Relaxed structures from a DFT study of an O vacancy near the interface of amorphous ZrO2 on amorphous Al2O3

They can include metastable forms and reference structures, such as a clean host or a free molecule. Learned potentials proposed many of the starting structures, and made any amorphous part.

A reaction's end (Al52HO157Zr40, charge +1), relaxed in r2SCAN:
250
Lattice="11 0 0 0 11 0 0 0 23.5601" pbc="T T T"
O 0.695 4.5 0.143
Al 3.257 7.134 0.095
Zr 0.009 6.549 0.177
Zr 4.61 2.249 0.431
Zr 1.083 9.462 0.383
O 9.598 3.088 0.512
O 3.717 5.404 0.541
O 7.08 7.229 0.535
O 2.287 0.141 0.576
Zr 8.114 1.787 0.834
Zr 8.02 8.909 1.05
O 10.078 8.283 1.05
Zr 4.463 9.978 1.053
O 1.658 7.543 1.266
O 4.362 7.769 1.416
O 8.597 10.928 1.394
O 7.427 4.953 1.612
O 0.836 1.935 1.662
O 6.301 9.817 1.756
Zr 5.337 5.783 1.885
O 4.327 1.061 1.995
O 4.983 3.661 2.008
O 10.203 5.856 2.111
Zr 10.988 3.793 2.164
O 0.745 9.796 2.396
O 6.948 1.598 2.593
O 3.317 9.861 2.722
Zr 2.069 0.588 2.767
O 1.608 4.314 3.063
Zr 10.617 8.047 3.063
O 8.478 8.927 3.111
Zr 2.949 7.92 3.257
Zr 8.272 5.323 3.418
O 3.917 6.134 3.369
O 6.625 6.681 3.384
Zr 7.406 10.762 3.462
Zr 5.172 2.373 3.593
O 9.48 3.585 3.578
O 1.227 7.049 3.912
O 3.286 1.588 4.117
O 9.064 0.72 4.199
O 6.93 3.902 4.228
O 9.372 6.947 4.4
O 0.971 0.737 4.471
O 6.032 9.549 4.458
Zr 2.646 4.985 4.605
O 4.391 3.901 4.698
Zr 7.439 7.932 4.877
Zr 8.346 2.486 5.03
O 10.89 8.955 4.97
O 6.478 1.418 5.148
O 3.408 8.368 5.172
Zr 10.401 10.826 5.524
O 1.792 3.391 5.641
O 8.451 9.661 5.642
O 7.509 5.962 5.707
Zr 2.336 1.407 5.976
Zr 5.807 4.747 5.985
Zr 10.883 7.14 6.066
Zr 4.759 9.439 6.148
O 1.579 5.913 6.162
O 4.152 0.41 6.282
O 10.035 1.96 6.285
O 10.17 5.164 6.293
O 4.144 5.905 6.441
O 7.7 3.441 6.726
O 6.488 8.299 6.666
O 1.304 10.855 6.781
O 4.85 3.25 7.193
Zr 0.72 4.12 7.208
Zr 5.756 1.413 7.417
Zr 8.475 5.236 7.545
O 1.085 8.084 7.454
O 7.784 0.799 7.637
Zr 7.808 9.685 7.578
O 9.925 10.45 7.58
Zr 2.867 6.902 7.665
O 9.359 7.32 7.657
O 1.567 2.326 7.916
O 5.819 10.355 7.929
O 6.409 5.297 7.977
O 3.748 8.742 7.977
Zr 9.544 1.615 8.255
O 9.997 3.736 8.439
Zr 0.747 9.867 8.448
O 1.525 5.457 8.544
O 3.974 0.999 8.871
Zr 5.091 4.213 9.032
O 6.172 2.411 9.22
O 4.083 6.061 9.423
O 0.003 0.744 9.524
O 8.4 9.294 9.502
Zr 4.315 10.051 9.538
O 8.582 5.582 9.583
Zr 2.257 1.777 9.773
O 3.206 3.648 9.78
O 2.191 10.418 9.841
Zr 9.468 7.447 9.906
O 8.92 2.171 10.136
O 0.059 8.716 10.053
O 5.795 8.495 10.165
O 2.291 7.415 10.312
Zr 2.116 5.337 10.481
O 0.808 3.72 10.648
Zr 9.597 4.056 10.624
O 5.843 10.957 10.682
Zr 5.658 1.894 11.117
O 5.609 4.049 11.077
O 10.648 6.07 11.095
Zr 4.486 7.272 11.076
Zr 7.293 9.619 11.192
O 3.733 1.609 11.448
Zr 10.189 0.847 11.457
O 3.69 9.124 11.475
O 8.453 7.846 11.6
Zr 1.57 8.969 11.554
O 1.302 1.438 11.757
O 8.225 0.34 11.959
O 8.255 4.474 12.176
O 3.26 5.902 12.207
O 6.167 6.558 12.234
O 10.176 2.715 12.284
Al 6.526 4.827 12.301
O 10.947 10.111 12.309
Al 0.885 3.168 12.365
Al 2.757 1.221 12.896
Al 10.767 6.285 12.865
O 6.498 2.118 12.961
O 1.131 7.456 13.027
Al 7.555 7.351 13.116
O 0.673 4.78 13.223
O 6.96 9.095 13.175
O 2.119 10.476 13.406
Al 8.131 1.339 13.541
O 2.235 2.899 13.542
O 9.108 6.34 13.711
O 4.272 0.621 13.806
Al 2.698 6.604 13.755
O 9.816 0.737 13.904
O 6.626 4.609 14.072
Al 8.419 4.563 14.146
O 3.542 8.169 14.14
Al 0.326 10.685 14.056
Al 5.639 1.513 14.398
Al 3.588 10.005 14.405
O 8.668 2.835 14.486
O 7.03 0.443 14.742
O 4.383 5.827 14.733
Al 1.539 4.069 14.826
Al 6.846 9.663 14.847
O 6.747 7.325 14.924
O 0.868 1.211 15.079
Al 10.238 2.135 15.113
O 1.966 5.822 15.223
Al 4.879 7.506 15.175
Al 5.414 4.566 15.329
O 10.841 9.646 15.403
O 10.868 3.849 15.539
O 5.169 9.441 15.467
O 5.239 2.754 15.612
O 8.233 9.169 15.836
O 3.088 10.801 15.936
O 8.46 5.228 15.982
Al 8.175 7.296 16.088
Al 2.204 1.338 16.204
O 2.42 3.195 16.175
O 9.967 7.1 16.422
O 9.669 1.235 16.532
Al 9.274 10.456 16.546
Al 10.318 5.245 16.624
Al 10.966 8.503 16.702
Al 2.522 6.1 16.908
O 4.088 7.314 16.868
O 5.858 4.904 17.062
Al 4.309 10.28 17.178
Al 5.551 2.32 17.369
H 1.512 8.08 17.392
O 7.274 2.858 17.518
Al 7.638 4.672 17.479
O 0.844 5.696 17.523
O 5.361 0.634 17.573
O 7.273 7.159 17.649
O 7.994 0.009 17.794
Al 8.535 1.674 17.766
O 10.303 9.721 17.827
O 2.541 1.503 17.912
Al 2.604 3.317 17.979
Al 5.508 7.561 17.994
O 9.701 4.458 18.141
O 3.271 5.063 18.101
O 5.443 9.273 18.181
O 2.887 10.036 18.351
O 4.483 3.082 18.614
Al 4.983 4.888 18.689
Al 6.764 10.298 18.821
Al 2.081 8.674 18.97
O 1.185 3.539 19.076
Al 0.217 5.055 19.179
O 7.616 5.114 19.208
O 9.133 2.096 19.332
Al 2.653 0.498 19.443
O 5.263 6.537 19.36
Al 7.952 7.008 19.423
Al 10.642 10.405 19.433
O 7.581 8.901 19.637
O 0.825 0.653 19.704
O 9.673 6.934 19.663
Al 8.842 3.884 19.785
O 0.622 8.996 19.857
O 1.112 6.284 20.148
O 3.045 7.915 20.167
O 6.652 0.458 20.254
O 2.713 2.007 20.45
Al 0.952 2.333 20.375
O 5.337 4.416 20.486
Al 3.954 3.199 20.623
Al 10.948 7.551 20.63
O 9.411 10.817 20.584
Al 8.223 1.301 20.715
O 10.307 4.249 20.731
O 3.72 10.626 20.721
Al 2.676 6.308 21.019
O 7.842 3.083 21.063
O 7.215 6.991 21.13
Al 5.694 6.086 21.205
O 2.948 4.524 21.338
Al 5.242 0.291 21.445
Al 7.217 8.734 21.354
Al 3.947 8.876 21.404
O 5.046 2.22 21.617
O 5.633 9.385 21.697
Al 6.373 3.464 21.868
O 4.295 6.955 21.942
O 0.413 2.398 22.088
O 0.042 8.065 22.319
Al 9.467 10.646 22.342
O 8.39 1.019 22.489
Al 10.322 3.847 22.553
O 6.371 5.083 22.605
O 8.364 9.286 22.576
O 1.919 6.344 22.656
O 9.384 5.493 22.934
O 3.078 8.924 23.037
Al 2.456 4.541 23.121
O 0.018 10.957 23.073
O 5.05 0.347 23.223
O 2.73 2.767 23.423
Al 1.233 1.522 23.489
O 6.556 2.709 23.52
Al 7.731 5.686 23.556

A reaction's end (Al52HO157Zr40, charge +1), relaxed in r2SCAN:
250
Lattice="11 0 0 0 11 0 0 0 23.5601" pbc="T T T"
Al 7.713 5.67 0.001
Al 3.253 7.136 0.097
O 0.668 4.503 0.163
Zr 10.984 6.548 0.203
Zr 4.59 2.282 0.444
Zr 1.051 9.468 0.396
O 3.713 5.406 0.542
O 2.262 0.146 0.575
O 9.557 3.091 0.552
O 7.017 7.188 0.575
Zr 8.078 1.774 0.804
O 10.019 8.276 1.048
Zr 7.964 8.895 1.027
Zr 4.431 9.994 1.048
O 1.595 7.55 1.309
O 8.564 10.909 1.35
O 4.332 7.779 1.424
O 7.413 4.934 1.615
O 0.811 1.932 1.672
O 6.264 9.813 1.754
Zr 5.342 5.806 1.892
O 4.296 1.073 1.992
O 4.985 3.668 2.013
O 10.178 5.845 2.115
Zr 10.98 3.787 2.186
O 0.7 9.821 2.394
O 6.925 1.582 2.557
O 3.282 9.862 2.716
Zr 2.065 0.601 2.775
O 1.609 4.312 3.064
Zr 10.599 8.059 3.053
O 8.451 8.923 3.097
Zr 2.932 7.921 3.275
Zr 8.268 5.314 3.424
O 3.907 6.142 3.373
O 6.614 6.67 3.398
Zr 7.402 10.761 3.459
Zr 5.183 2.371 3.597
O 9.49 3.591 3.608
O 1.207 7.047 3.945
O 3.308 1.577 4.131
O 9.073 0.71 4.177
O 6.934 3.88 4.227
O 9.375 6.951 4.394
O 0.983 0.746 4.476
O 6.039 9.545 4.464
Zr 2.659 4.971 4.606
O 4.403 3.903 4.7
Zr 7.452 7.929 4.876
Zr 8.363 2.47 5.034
O 10.899 8.957 4.956
O 6.502 1.392 5.122
O 3.417 8.384 5.171
Zr 10.417 10.823 5.517
O 1.806 3.379 5.637
O 8.468 9.659 5.634
O 7.537 5.941 5.689
Zr 2.362 1.399 5.989
Zr 5.826 4.748 5.987
Zr 10.932 7.129 6.036
O 1.625 5.9 6.176
Zr 4.777 9.434 6.162
O 4.179 0.407 6.313
O 10.055 1.936 6.274
O 10.216 5.156 6.287
O 4.179 5.91 6.459
O 7.729 3.426 6.724
O 6.51 8.288 6.665
O 1.342 10.835 6.769
O 4.885 3.238 7.188
Zr 0.762 4.111 7.221
Zr 5.793 1.403 7.436
Zr 8.514 5.22 7.528
O 1.106 8.069 7.451
O 7.819 0.783 7.63
O 9.38 7.309 7.629
Zr 7.844 9.669 7.57
O 9.969 10.439 7.575
Zr 2.893 6.894 7.693
O 1.627 2.309 7.916
O 5.857 10.341 7.943
O 6.449 5.291 7.972
O 3.77 8.741 7.986
Zr 9.589 1.587 8.25
O 10.048 3.704 8.426
Zr 0.807 9.862 8.453
O 1.55 5.448 8.563
O 4.059 1.007 8.926
Zr 5.125 4.21 9.025
O 6.234 2.419 9.216
O 4.121 6.048 9.423
O 0.067 0.73 9.52
O 8.474 9.277 9.476
O 8.654 5.554 9.557
Zr 4.365 10.039 9.559
Zr 2.291 1.774 9.798
O 3.242 3.644 9.773
O 2.254 10.414 9.848
Zr 9.557 7.418 9.855
O 8.978 2.147 10.123
O 0.123 8.712 10.057
O 5.84 8.484 10.161
O 2.341 7.407 10.294
Zr 2.146 5.326 10.502
Zr 9.641 4.026 10.611
O 0.869 3.67 10.653
O 5.886 10.93 10.728
Zr 5.662 1.88 11.091
O 5.611 4.048 11.067
O 10.745 6.023 11.068
Zr 4.53 7.247 11.075
Zr 7.37 9.589 11.154
Zr 10.25 0.818 11.456
O 3.742 1.618 11.465
O 8.521 7.765 11.514
O 3.742 9.09 11.513
Zr 1.624 8.936 11.582
O 1.337 1.41 11.787
O 8.289 0.329 11.924
O 8.268 4.448 12.143
O 3.288 5.923 12.231
O 6.219 6.558 12.226
O 10.209 2.702 12.277
Al 6.543 4.814 12.281
O 0.01 10.084 12.32
Al 0.923 3.14 12.382
Al 10.836 6.25 12.845
Al 2.797 1.204 12.928
O 6.537 2.111 12.914
O 1.171 7.436 13.028
Al 7.682 7.302 13.066
O 7.231 9.071 13.13
O 0.736 4.755 13.228
Al 8.183 1.354 13.482
O 2.181 10.469 13.463
O 2.252 2.869 13.588
O 9.188 6.272 13.663
O 4.312 0.661 13.817
Al 2.756 6.588 13.838
O 9.866 0.724 13.878
O 6.631 4.567 14.046
Al 8.43 4.535 14.114
Al 0.373 10.656 14.07
O 3.497 8.154 14.279
Al 5.693 1.541 14.382
Al 3.701 10.004 14.44
O 8.698 2.818 14.461
O 7.109 0.491 14.713
O 4.422 5.868 14.699
Al 6.986 9.723 14.739
Al 1.542 4.063 14.848
O 6.902 7.224 14.828
Al 5.083 7.544 15.024
O 0.885 1.176 15.112
Al 10.253 2.097 15.103
O 5.326 9.404 15.099
Al 5.42 4.587 15.308
O 1.948 5.808 15.291
O 10.854 9.637 15.42
O 10.866 3.806 15.531
O 5.252 2.768 15.607
O 8.236 9.157 15.855
O 8.441 5.179 15.952
Al 8.248 7.28 16.042
O 3.214 10.868 15.976
Al 2.214 1.36 16.209
O 2.398 3.182 16.217
O 10.015 7.062 16.33
O 9.687 1.208 16.53
Al 10.205 5.155 16.593
Al 9.306 10.417 16.559
Al 0.063 8.443 16.689
O 4.739 7.415 16.833
Al 2.087 6.238 17.029
H 4.067 8.096 16.958
O 5.817 4.811 17.091
Al 5.55 2.564 17.406
Al 7.632 4.732 17.525
Al 4.041 10.726 17.522
O 7.305 2.896 17.571
O 0.603 5.572 17.592
Al 8.549 1.681 17.746
O 7.452 7.028 17.657
O 7.973 0.024 17.775
O 5.381 0.87 17.81
O 10.302 9.655 17.83
O 2.624 1.45 17.945
Al 2.558 3.375 17.992
O 3.151 5.265 18.046
O 9.538 4.383 18.133
O 5.241 9.514 18.084
Al 5.919 7.901 18.222
O 2.665 10.068 18.465
O 4.333 3.246 18.618
Al 4.849 5.099 18.645
Al 6.565 10.562 18.699
Al 1.988 8.536 18.878
O 1.122 3.543 19.062
Al 0.082 5.04 19.239
O 7.565 5.072 19.307
O 9.133 2.006 19.35
O 5.343 6.679 19.35
O 7.188 8.844 19.424
Al 10.596 10.358 19.435
Al 7.973 6.842 19.484
Al 2.47 0.506 19.59
O 0.679 0.699 19.75
O 9.678 6.855 19.706
Al 8.76 3.776 19.774
O 0.585 8.968 19.881
O 1.056 6.236 20.192
O 2.974 7.911 20.18
O 6.604 0.426 20.303
Al 0.822 2.401 20.408
O 2.595 2.05 20.493
O 5.223 4.518 20.459
Al 3.868 3.249 20.593
O 9.297 10.659 20.555
Al 8.185 1.238 20.709
O 10.249 4.133 20.726
Al 10.936 7.54 20.666
O 3.63 10.662 20.763
O 7.726 2.999 20.996
Al 2.629 6.313 21.044
O 7.232 7.061 21.145
Al 5.688 6.14 21.194
Al 7.121 8.818 21.237
O 2.867 4.533 21.362
Al 3.862 8.886 21.401
Al 5.165 0.319 21.461
O 4.969 2.255 21.572
O 5.542 9.402 21.69
Al 6.304 3.479 21.819
O 4.266 6.966 21.947
O 0.366 2.4 22.145
O 10.992 8.06 22.344
Al 9.434 10.587 22.332
O 8.438 1.023 22.463
O 6.391 5.094 22.546
O 8.247 9.287 22.539
Al 10.287 3.835 22.602
O 1.893 6.363 22.692
O 9.365 5.477 22.925
O 10.995 10.922 23.035
Al 2.429 4.548 23.146
O 3.034 8.924 23.054
O 5.03 0.381 23.23
Al 1.222 1.529 23.503
O 6.53 2.712 23.469
O 2.704 2.777 23.452

A reaction's end (Al52HO157Zr40, charge +1), relaxed in HSE06:
250
Lattice="11 0 0 0 11 0 0 0 23.5601" pbc="T T T"
Al 7.734 5.683 0
Al 3.256 7.139 0.109
O 0.699 4.503 0.167
Zr 0.009 6.547 0.194
Zr 4.612 2.239 0.443
Zr 1.071 9.465 0.398
O 9.6 3.078 0.527
O 7.119 7.242 0.513
O 2.267 0.144 0.591
O 3.726 5.413 0.554
Zr 8.108 1.795 0.826
Zr 8.028 8.905 1.036
O 10.075 8.275 1.063
Zr 4.454 9.981 1.062
O 1.648 7.557 1.268
O 4.355 7.761 1.441
O 8.562 10.941 1.399
O 7.405 4.971 1.62
O 0.845 1.95 1.684
O 6.295 9.801 1.731
Zr 5.318 5.767 1.917
O 4.332 1.052 2.001
O 4.972 3.652 2.021
O 10.205 5.847 2.112
Zr 10.985 3.807 2.183
O 0.722 9.81 2.388
O 6.943 1.61 2.594
O 3.289 9.852 2.706
Zr 2.053 0.58 2.772
O 1.577 4.32 3.116
Zr 10.615 8.062 3.075
O 8.47 8.937 3.102
Zr 2.954 7.913 3.258
Zr 8.262 5.333 3.42
O 3.904 6.119 3.38
O 6.628 6.684 3.389
Zr 7.403 10.765 3.403
Zr 5.161 2.368 3.607
O 9.462 3.589 3.574
O 1.227 7.087 3.909
O 3.274 1.577 4.118
O 9.019 0.696 4.225
O 6.935 3.922 4.23
O 9.374 6.954 4.392
O 0.961 0.72 4.473
O 6.07 9.591 4.466
Zr 2.665 4.963 4.626
O 4.405 3.895 4.712
Zr 7.452 7.95 4.875
Zr 8.329 2.485 5.022
O 10.891 8.957 4.97
O 3.46 8.382 5.142
O 6.443 1.476 5.169
Zr 10.383 10.82 5.533
O 1.812 3.384 5.67
O 7.518 5.981 5.71
O 8.494 9.607 5.68
Zr 2.316 1.392 5.967
Zr 5.835 4.743 5.994
Zr 10.906 7.146 6.069
Zr 4.773 9.45 6.147
O 1.606 5.921 6.155
O 4.129 0.412 6.304
O 10.01 1.927 6.276
O 10.215 5.172 6.301
O 4.161 5.893 6.455
O 6.492 8.325 6.65
O 7.743 3.474 6.697
O 1.271 10.862 6.782
O 4.89 3.262 7.203
Zr 0.747 4.127 7.224
Zr 5.74 1.411 7.43
O 1.113 8.089 7.441
Zr 8.51 5.245 7.526
O 7.772 0.81 7.639
Zr 7.802 9.708 7.576
O 9.912 10.461 7.591
Zr 2.888 6.898 7.656
O 9.413 7.286 7.665
O 1.58 2.318 7.922
O 5.814 10.359 7.925
O 6.441 5.286 7.971
O 3.775 8.729 7.963
Zr 9.55 1.611 8.249
O 10.028 3.725 8.426
Zr 0.734 9.867 8.445
O 1.57 5.453 8.534
O 3.994 0.991 8.903
Zr 5.129 4.221 9.031
O 6.169 2.406 9.22
O 4.108 6.052 9.44
O -0.001 0.73 9.518
O 8.371 9.25 9.478
Zr 4.321 10.036 9.534
O 8.607 5.569 9.559
Zr 2.279 1.775 9.769
O 3.241 3.633 9.764
O 2.193 10.402 9.809
Zr 9.468 7.432 9.901
O 0.062 8.7 10.037
O 8.95 2.177 10.121
O 5.777 8.5 10.179
O 2.305 7.392 10.314
Zr 2.172 5.319 10.46
O 0.84 3.746 10.65
Zr 9.615 4.058 10.614
O 5.843 10.949 10.688
Zr 5.633 1.885 11.1
O 5.626 4.034 11.07
O 10.62 6.067 11.097
Zr 4.48 7.277 11.085
Zr 7.296 9.611 11.183
Zr 10.205 0.856 11.448
O 3.724 1.612 11.458
Zr 1.565 8.954 11.533
O 3.67 9.117 11.457
O 8.447 7.845 11.585
O 1.307 1.446 11.736
O 8.252 0.318 11.933
O 8.266 4.474 12.157
O 3.265 5.897 12.204
O 6.166 6.55 12.22
O 10.189 2.725 12.251
Al 6.54 4.822 12.286
O 10.97 10.119 12.29
Al 0.891 3.177 12.359
Al 2.748 1.218 12.9
O 6.496 2.089 12.931
Al 10.765 6.276 12.857
O 1.129 7.45 13.008
Al 7.556 7.343 13.1
O 0.668 4.777 13.231
O 6.966 9.086 13.156
O 2.118 10.481 13.414
Al 8.133 1.324 13.514
O 2.215 2.887 13.548
O 9.105 6.334 13.705
Al 2.689 6.599 13.747
O 4.262 0.625 13.814
O 9.831 0.75 13.871
O 6.633 4.604 14.056
Al 8.425 4.559 14.13
O 3.533 8.164 14.136
Al 0.325 10.683 14.05
Al 5.646 1.503 14.381
Al 3.584 10.006 14.412
O 8.67 2.829 14.455
O 7.034 0.426 14.714
O 4.393 5.825 14.732
Al 1.526 4.06 14.831
Al 6.843 9.643 14.832
O 6.747 7.335 14.916
O 0.855 1.202 15.094
Al 10.23 2.131 15.102
O 1.973 5.81 15.215
Al 4.87 7.505 15.17
Al 5.425 4.563 15.318
O 5.162 9.436 15.448
O 10.823 9.648 15.396
O 10.857 3.846 15.543
O 5.253 2.749 15.597
O 8.223 9.167 15.838
O 3.085 10.799 15.944
O 8.46 5.226 15.985
Al 8.169 7.296 16.087
Al 2.195 1.335 16.208
O 2.412 3.185 16.177
O 9.959 7.105 16.428
O 9.635 1.234 16.51
Al 9.256 10.457 16.546
Al 10.316 5.248 16.631
Al 10.95 8.515 16.703
Al 2.529 6.088 16.896
O 4.081 7.309 16.862
O 5.851 4.899 17.055
Al 4.296 10.29 17.19
Al 5.549 2.323 17.358
H 1.493 8.096 17.402
O 7.269 2.864 17.51
Al 7.623 4.679 17.476
O 0.849 5.705 17.519
O 5.36 0.637 17.578
O 7.263 7.152 17.646
O 7.983 0.01 17.796
Al 8.519 1.674 17.759
O 10.303 9.743 17.824
O 2.535 1.498 17.915
Al 2.609 3.309 17.98
Al 5.5 7.56 17.989
O 3.268 5.054 18.091
O 9.718 4.47 18.156
O 5.433 9.273 18.169
O 2.877 10.039 18.365
O 4.483 3.082 18.604
Al 4.974 4.885 18.683
Al 6.747 10.304 18.818
Al 2.064 8.682 18.986
O 1.197 3.543 19.082
Al 0.228 5.051 19.177
O 7.617 5.113 19.203
O 9.115 2.097 19.322
O 5.25 6.533 19.352
Al 7.942 7.011 19.423
Al 10.636 10.418 19.435
Al 2.642 0.504 19.451
O 7.563 8.907 19.631
O 0.819 0.665 19.719
O 9.655 6.943 19.688
Al 8.846 3.883 19.783
O 0.6 9 19.864
O 1.101 6.283 20.161
O 3.022 7.924 20.189
O 6.639 0.457 20.26
O 2.712 2.015 20.45
Al 0.951 2.348 20.39
O 5.323 4.418 20.484
Al 3.945 3.209 20.64
Al 10.937 7.551 20.644
O 9.403 10.829 20.583
Al 8.211 1.305 20.709
O 10.315 4.217 20.74
O 3.707 10.63 20.73
Al 2.665 6.313 21.039
O 7.831 3.081 21.053
O 7.195 7.004 21.118
Al 5.685 6.087 21.2
Al 7.206 8.745 21.347
O 2.943 4.53 21.357
Al 3.937 8.881 21.416
Al 5.229 0.29 21.45
O 5.037 2.228 21.632
O 5.622 9.391 21.694
Al 6.37 3.464 21.868
O 4.287 6.957 21.944
O 0.43 2.4 22.111
O 0.041 8.049 22.336
Al 9.462 10.658 22.337
O 8.391 1.035 22.49
Al 10.329 3.844 22.572
O 6.385 5.085 22.59
O 8.353 9.303 22.571
O 1.917 6.341 22.678
O 9.393 5.483 22.949
Al 2.461 4.546 23.14
O 3.085 8.93 23.059
O 0.006 10.945 23.085
O 5.021 0.345 23.227
O 2.744 2.774 23.446
Al 1.236 1.536 23.515
O 6.548 2.707 23.525
